Relaxed structures from a DFT study of these cases:
- Al (Fm-3m)
- pseudomorphic Al on Au(111)

They can include metastable forms and reference structures, such as a clean host or a free molecule. Learned potentials proposed many of the starting structures, and made any amorphous part.

Whole layers (AlAu8), relaxed in r2SCAN+rVV10 with the first 2 atoms held:
9
Lattice="2.8996 0 0 1.4498 2.5112 0 0 0 38.6" pbc="T T F"
Au 1.45 0.837 2
Au 2.9 1.674 4.367
Au 2.9 0.003 6.728
Au 1.45 0.843 9.1
Au 2.9 1.684 11.474
Au 2.9 0.013 13.844
Au 1.45 0.854 16.229
Au 2.9 1.693 18.681
Al 2.9 0.019 20.85

Whole layers (AlAu8), relaxed in r2SCAN+rVV10 with the first 2 atoms held:
9
Lattice="2.8996 0 0 1.4498 2.5112 0 0 0 38.6" pbc="T T F"
Au 1.45 0.837 2
Au 2.9 1.674 4.367
Au 4.344 2.511 6.727
Au 1.439 0.836 9.099
Au 2.884 1.673 11.472
Au 4.33 2.51 13.842
Au 1.427 0.837 16.225
Au 2.875 1.674 18.681
Al 1.425 0.837 20.851

Whole layers (AlAu8), relaxed in PBEsol with the first 2 atoms held:
9
Lattice="2.8872 0 0 1.4436 2.5004 0 0 0 38.4352" pbc="T T F"
Au 1.444 0.834 1.992
Au 2.887 1.667 4.349
Au 2.887 0.004 6.697
Au 1.444 0.841 9.058
Au 2.887 1.677 11.42
Au 2.887 0.013 13.779
Au 1.443 0.848 16.151
Au 2.887 1.683 18.589
Al 2.887 0.016 20.765

Whole layers (AlAu8), relaxed in rev-vdW-DF2 with the first 2 atoms held:
9
Lattice="2.9225 0 0 1.4612 2.5309 0 0 0 38.9042" pbc="T T F"
Au 1.461 0.844 2.016
Au 2.922 1.687 4.402
Au 1.461 2.528 6.78
Au 1.461 0.839 9.17
Au 2.922 1.68 11.563
Au 1.461 2.523 13.951
Au 1.461 0.835 16.354
Au 2.922 1.678 18.827
Al 1.461 2.522 21.02

Whole layers (AlAu8), relaxed in RPBE with the first 2 atoms held:
9
Lattice="2.9686 0 0 1.4843 2.5709 0 0 0 39.5179" pbc="T T F"
Au 1.484 0.857 2.048
Au 2.969 1.714 4.471
Au 2.969 0.001 6.887
Au 1.484 0.858 9.316
Au 2.969 1.715 11.748
Au 2.969 0.002 14.175
Au 1.484 0.859 16.62
Au 2.969 1.716 19.146
Al 2.969 0.002 21.341

Whole layers (Al2Au8), relaxed in r2SCAN+rVV10 with the first 2 atoms held:
10
Lattice="2.8996 0 0 1.4498 2.5112 0 0 0 38.6" pbc="T T F"
Au 1.45 0.837 2
Au 2.9 1.674 4.367
Au 1.45 2.51 6.727
Au 1.45 0.834 9.097
Au 2.901 1.669 11.467
Au 1.452 2.504 13.837
Au 1.452 0.829 16.223
Au 2.902 1.665 18.648
Al 1.453 2.502 20.71
Al 1.453 0.828 22.983

Whole layers (Al2Au8), relaxed in r2SCAN+rVV10 with the first 2 atoms held:
10
Lattice="2.8996 0 0 1.4498 2.5112 0 0 0 38.6" pbc="T T F"
Au 1.45 0.837 2
Au 2.9 1.674 4.367
Au 1.45 2.511 6.729
Au 1.451 0.835 9.101
Au 2.901 1.669 11.474
Au 1.452 2.503 13.845
Au 1.453 0.826 16.228
Au 2.904 1.661 18.661
Al 1.454 2.498 20.747
Al 2.904 1.661 23.018

Whole layers (Al2Au8), relaxed in PBEsol with the first 2 atoms held:
10
Lattice="2.8872 0 0 1.4436 2.5004 0 0 0 38.4352" pbc="T T F"
Au 1.444 0.834 1.992
Au 2.887 1.667 4.349
Au 2.889 0.005 6.697
Au 1.447 0.843 9.056
Au 2.893 1.681 11.416
Au 2.894 0.017 13.775
Au 1.451 0.853 16.148
Au 2.896 1.688 18.565
Al 2.896 0.021 20.636
Al 1.452 0.854 22.926

Whole layers (Al2Au8), relaxed in rev-vdW-DF2 with the first 2 atoms held:
10
Lattice="2.9225 0 0 1.4612 2.5309 0 0 0 38.9042" pbc="T T F"
Au 1.461 0.844 2.016
Au 2.922 1.687 4.402
Au 1.462 2.528 6.78
Au 1.463 0.838 9.169
Au 2.925 1.679 11.557
Au 1.464 2.52 13.946
Au 1.465 0.83 16.351
Au 2.927 1.672 18.799
Al 1.466 2.515 20.87
Al 1.466 0.827 23.173

Whole layers (Al2Au8), relaxed in RPBE with the first 2 atoms held:
10
Lattice="2.9686 0 0 1.4843 2.5709 0 0 0 39.5179" pbc="T T F"
Au 1.484 0.857 2.048
Au 2.969 1.714 4.471
Au 1.484 2.57 6.888
Au 1.485 0.854 9.316
Au 2.97 1.71 11.744
Au 1.486 2.566 14.174
Au 1.486 0.851 16.621
Au 2.97 1.707 19.116
Al 1.486 2.564 21.196
Al 1.486 0.851 23.498

Whole layers (Al3Au8), relaxed in r2SCAN+rVV10 with the first 2 atoms held:
11
Lattice="2.8996 0 0 1.4498 2.5112 0 0 0 38.6" pbc="T T F"
Au 1.45 0.837 2
Au 2.9 1.674 4.367
Au 4.342 2.508 6.731
Au 1.434 0.832 9.103
Au 2.877 1.666 11.476
Au 4.322 2.502 13.852
Au 1.42 0.827 16.237
Au 2.87 1.665 18.659
Al 4.321 2.502 20.707
Al 1.422 0.829 22.907
Al 2.872 1.665 25.159

Whole layers (Al3Au8), relaxed in r2SCAN+rVV10 with the first 2 atoms held:
11
Lattice="2.8996 0 0 1.4498 2.5112 0 0 0 38.6" pbc="T T F"
Au 1.45 0.837 2
Au 2.9 1.674 4.367
Au 1.45 2.504 6.73
Au 1.451 0.821 9.102
Au 2.902 1.651 11.475
Au 1.452 2.481 13.85
Au 1.453 0.801 16.237
Au 2.903 1.634 18.659
Al 1.453 2.471 20.709
Al 1.453 0.796 22.921
Al 1.453 2.47 25.189

Whole layers (Al3Au8), relaxed in PBEsol with the first 2 atoms held:
11
Lattice="2.8872 0 0 1.4436 2.5004 0 0 0 38.4352" pbc="T T F"
Au 1.444 0.834 1.992
Au 2.887 1.667 4.349
Au 0.007 0.002 6.699
Au 1.458 0.838 9.058
Au 2.908 1.674 11.419
Au 0.027 0.009 13.781
Au 1.477 0.845 16.153
Au 2.927 1.68 18.565
Al 0.039 0.013 20.62
Al 1.483 0.847 22.837
Al 2.926 1.68 25.109

Whole layers (Al3Au8), relaxed in rev-vdW-DF2 with the first 2 atoms held:
11
Lattice="2.9225 0 0 1.4612 2.5309 0 0 0 38.9042" pbc="T T F"
Au 1.461 0.844 2.016
Au 2.922 1.687 4.402
Au 0.001 0.001 6.783
Au 1.463 0.844 9.174
Au 2.924 1.688 11.566
Au 0.001 0.001 13.959
Au 1.462 0.844 16.364
Au 2.922 1.688 18.807
Al 2.922 0 20.86
Al 1.46 0.844 23.075
Al 2.922 1.687 25.358

Whole layers (Al3Au8), relaxed in RPBE with the first 2 atoms held:
11
Lattice="2.9686 0 0 1.4843 2.5709 0 0 0 39.5179" pbc="T T F"
Au 1.484 0.857 2.048
Au 2.969 1.714 4.471
Au 2.965 0.008 6.891
Au 1.477 0.874 9.321
Au 2.958 1.74 11.753
Au 2.955 0.034 14.187
Au 1.47 0.9 16.635
Au 2.954 1.766 19.122
Al 2.952 0.052 21.182
Al 1.467 0.909 23.406
Al 2.951 1.767 25.688

Whole layers (AlAu8), relaxed in r2SCAN+rVV10 with the first 2 atoms held:
9
Lattice="2.8996 0 0 1.4498 2.5112 0 0 0 38.6" pbc="T T F"
Au 1.45 0.837 2
Au 2.9 1.674 4.367
Au 1.45 2.508 6.73
Au 1.45 0.83 9.103
Au 2.9 1.664 11.473
Au 1.45 2.499 13.86
Au 1.45 0.823 16.267
Al 2.9 1.66 18.313
Au 1.45 2.496 20.368

Whole layers (AlAu8), relaxed in r2SCAN+rVV10 with the first 2 atoms held:
9
Lattice="2.8996 0 0 1.4498 2.5112 0 0 0 38.6" pbc="T T F"
Au 1.45 0.837 2
Au 2.9 1.674 4.367
Au 0.002 0.001 6.731
Au 1.454 0.839 9.106
Au 2.905 1.678 11.478
Au 0.007 0.005 13.861
Au 1.458 0.843 16.263
Al 2.908 1.68 18.322
Au 1.458 0.843 20.383

Whole layers (AlAu8), relaxed in PBEsol with the first 2 atoms held:
9
Lattice="2.8872 0 0 1.4436 2.5004 0 0 0 38.4352" pbc="T T F"
Au 1.444 0.834 1.992
Au 2.887 1.667 4.349
Au 2.888 0.004 6.698
Au 1.444 0.842 9.058
Au 2.888 1.679 11.416
Au 2.888 0.015 13.788
Au 1.445 0.851 16.19
Al 2.889 1.685 18.25
Au 2.889 0.019 20.318

Whole layers (AlAu8), relaxed in rev-vdW-DF2 with the first 2 atoms held:
9
Lattice="2.9225 0 0 1.4612 2.5309 0 0 0 38.9042" pbc="T T F"
Au 1.461 0.844 2.016
Au 2.922 1.687 4.402
Au 2.922 0.003 6.782
Au 1.461 0.851 9.174
Au 2.922 1.698 11.562
Au 2.922 0.013 13.968
Au 1.461 0.859 16.397
Al 2.922 1.703 18.443
Au 2.922 0.016 20.502

Whole layers (AlAu8), relaxed in RPBE with the first 2 atoms held:
9
Lattice="2.9686 0 0 1.4843 2.5709 0 0 0 39.5179" pbc="T T F"
Au 1.484 0.857 2.048
Au 2.969 1.714 4.471
Au 2.969 0.001 6.89
Au 1.484 0.859 9.322
Au 2.969 1.717 11.749
Au 2.969 0.003 14.198
Au 1.484 0.861 16.669
Al 2.969 1.718 18.718
Au 2.969 0.004 20.785
